Relaxed structures: Mn3FeP2

In Mn3FeP2, one Fe atom in 4 was replaced by Cr or Cu. All runs used one cell of 24 atoms, in which the atoms and the lattice relaxed.

Mn3FeP2 (Pm), spin-polarized, relaxed in r2SCAN (doubtful):
{"group": "Pm", "cell": {"a": 6.035, "b": 3.555, "c": 6.744, "beta": 90.01}, "sites": [["Fe", "1b", 0.1619, 0.5, 0.1808], ["Fe", "1b", 0.6619, 0.5, 0.8191], ["Mn", "1a", 0.0023, 0, 0.9222], ["Mn", "1a", 0.3772, 0, 0.6825], ["Mn", "1a", 0.5024, 0, 0.0779], ["Mn", "1a", 0.8773, 0, 0.3176], ["Mn", "1b", 0.0357, 0.5, 0.5769], ["Mn", "1b", 0.5357, 0.5, 0.423], ["P", "1a", 0.2419, 0, 0.3737], ["P", "1a", 0.7418, 0, 0.6263], ["P", "1b", 0.2963, 0.5, 0.8736], ["P", "1b", 0.7962, 0.5, 0.1264]]}

Mn3FeP2 (started in Pm), spin-polarized, relaxed in PBEsol (doubtful: it relaxed to a cell whose proportions differ from the given one's by over 8%):
{"group": "Pmc2_1", "cell": {"a": 3.564, "b": 6.461, "c": 5.643}, "sites": [["Fe", "2b", 0.5, 0.1863, 0.6639], ["Mn", "2a", 0, 0.0794, 0.9941], ["Mn", "2a", 0, 0.3111, 0.3726], ["Mn", "2b", 0.5, 0.4246, 0.0434], ["P", "2a", 0, 0.367, 0.7576], ["P", "2b", 0.5, 0.1265, 0.2836]]}

Cr substituting for Fe in Mn3FeP2 (Pm), 1 in 4, spin-polarized, relaxed in r2SCAN (doubtful):
24
Lattice="-3.5249 0.0175 -6.0782 3.5249 0.0175 -6.0782 3.5249 -6.9048 0.0202" pbc="T T T"
Fe 1.762 -5.666 -10.068
Mn 1.762 -2.899 -9.313
Mn -0.002 -0.513 -9.116
Mn 3.523 -4.697 -8.354
P 1.762 -6.055 -7.834
P 5.287 -6.052 -7.794
P -0.003 -2.537 -7.594
P 3.528 -2.537 -7.594
Fe -1.762 -1.223 -7.072
Fe 1.762 -1.234 -7.04
Mn 1.762 -3.972 -6.296
Mn 5.287 -3.981 -6.296
Mn 0.022 -6.357 -6.052
Mn 3.503 -6.357 -6.052
Mn -0.029 -2.175 -5.338
Mn 3.554 -2.175 -5.338
P 1.762 -0.857 -4.815
P -1.762 -0.796 -4.82
P -0.039 -4.311 -4.55
P 3.563 -4.311 -4.55
Cr 1.762 -5.583 -3.979
Mn 1.762 -2.902 -3.261
Mn 0.002 -0.53 -3.038
Mn 3.526 -4.714 -2.276

Cr substituting for Fe in Mn3FeP2 (Pm), 1 in 4, spin-polarized, relaxed in PBEsol (doubtful: it relaxed to a cell whose proportions differ from the given one's by over 8%):
24
Lattice="-3.5595 0.0097 -5.6731 3.5595 0.0097 -5.6731 3.5595 -6.5125 0.0111" pbc="T T T"
Fe 1.78 -5.294 -9.434
Mn 1.78 -2.76 -8.743
Mn 0.02 -0.494 -8.49
Mn 3.549 -4.481 -7.783
P 1.78 -5.7 -7.284
P 5.339 -5.673 -7.218
P -0.002 -2.392 -7.129
P 3.562 -2.392 -7.129
Fe -1.78 -1.22 -6.61
Fe 1.78 -1.212 -6.61
Mn 1.78 -3.731 -5.893
Mn 5.339 -3.75 -5.939
Mn 0.021 -6.003 -5.612
Mn 3.539 -6.003 -5.612
Mn 0.001 -2.01 -4.958
Mn 3.559 -2.01 -4.958
P 1.78 -0.823 -4.453
P -1.78 -0.838 -4.445
P -0.046 -4.065 -4.282
P 3.606 -4.065 -4.282
Cr 1.78 -5.248 -3.754
Mn 1.78 -2.752 -3.091
Mn -0.02 -0.504 -2.817
Mn 3.57 -4.491 -2.11

Cu substituting for Fe in Mn3FeP2 (Pm), 1 in 4, spin-polarized, relaxed in r2SCAN (doubtful):
24
Lattice="-3.5479 0.0427 -6.0941 3.5479 0.0427 -6.0941 3.5479 -6.8716 0.0494" pbc="T T T"
Fe 1.774 -5.588 -10.051
Mn 1.774 -2.834 -9.328
Mn -0.012 -0.487 -9.113
Mn 3.577 -4.631 -8.388
P 5.322 -5.967 -7.766
P 1.774 -5.942 -7.804
P -0.009 -2.479 -7.59
P 3.557 -2.479 -7.59
Fe -1.774 -1.171 -7.042
Fe 1.774 -1.193 -7.048
Mn 1.774 -3.903 -6.313
Mn 5.322 -3.912 -6.315
Mn -0.008 -6.304 -6.031
Mn 3.555 -6.304 -6.03
Mn 0.023 -2.167 -5.353
Mn 3.525 -2.167 -5.353
P -1.774 -0.911 -4.801
P 1.774 -0.822 -4.814
P -0.05 -4.252 -4.553
P 3.598 -4.252 -4.553
Cu 1.774 -5.592 -4.051
Mn 1.774 -2.856 -3.278
Mn 0.012 -0.53 -3.019
Mn 3.519 -4.674 -2.294

Cu substituting for Fe in Mn3FeP2 (Pm), 1 in 4, spin-polarized, relaxed in PBEsol (doubtful: it relaxed to a cell whose proportions differ from the given one's by over 8%):
24
Lattice="-3.553 0.0229 -5.6752 3.553 0.0229 -5.6752 3.553 -6.5295 0.0261" pbc="T T T"
Fe 1.776 -5.299 -9.403
Mn 1.776 -2.755 -8.733
Mn 0.008 -0.494 -8.468
Mn 3.548 -4.471 -7.784
P 1.776 -5.688 -7.256
P 5.33 -5.639 -7.151
P -0.009 -2.396 -7.119
P 3.562 -2.396 -7.119
Fe -1.776 -1.2 -6.593
Fe 1.776 -1.184 -6.633
Mn 1.776 -3.713 -5.956
Mn 5.329 -3.742 -5.899
Mn 0.021 -5.973 -5.609
Mn 3.532 -5.973 -5.609
Mn 0.018 -2.002 -4.957
Mn 3.535 -2.002 -4.957
P 1.776 -0.784 -4.486
P -1.776 -0.899 -4.422
P -0.05 -4.069 -4.29
P 3.603 -4.069 -4.29
Cu 1.776 -5.307 -3.754
Mn 1.777 -2.729 -3.122
Mn -0.008 -0.517 -2.792
Mn 3.558 -4.494 -2.109
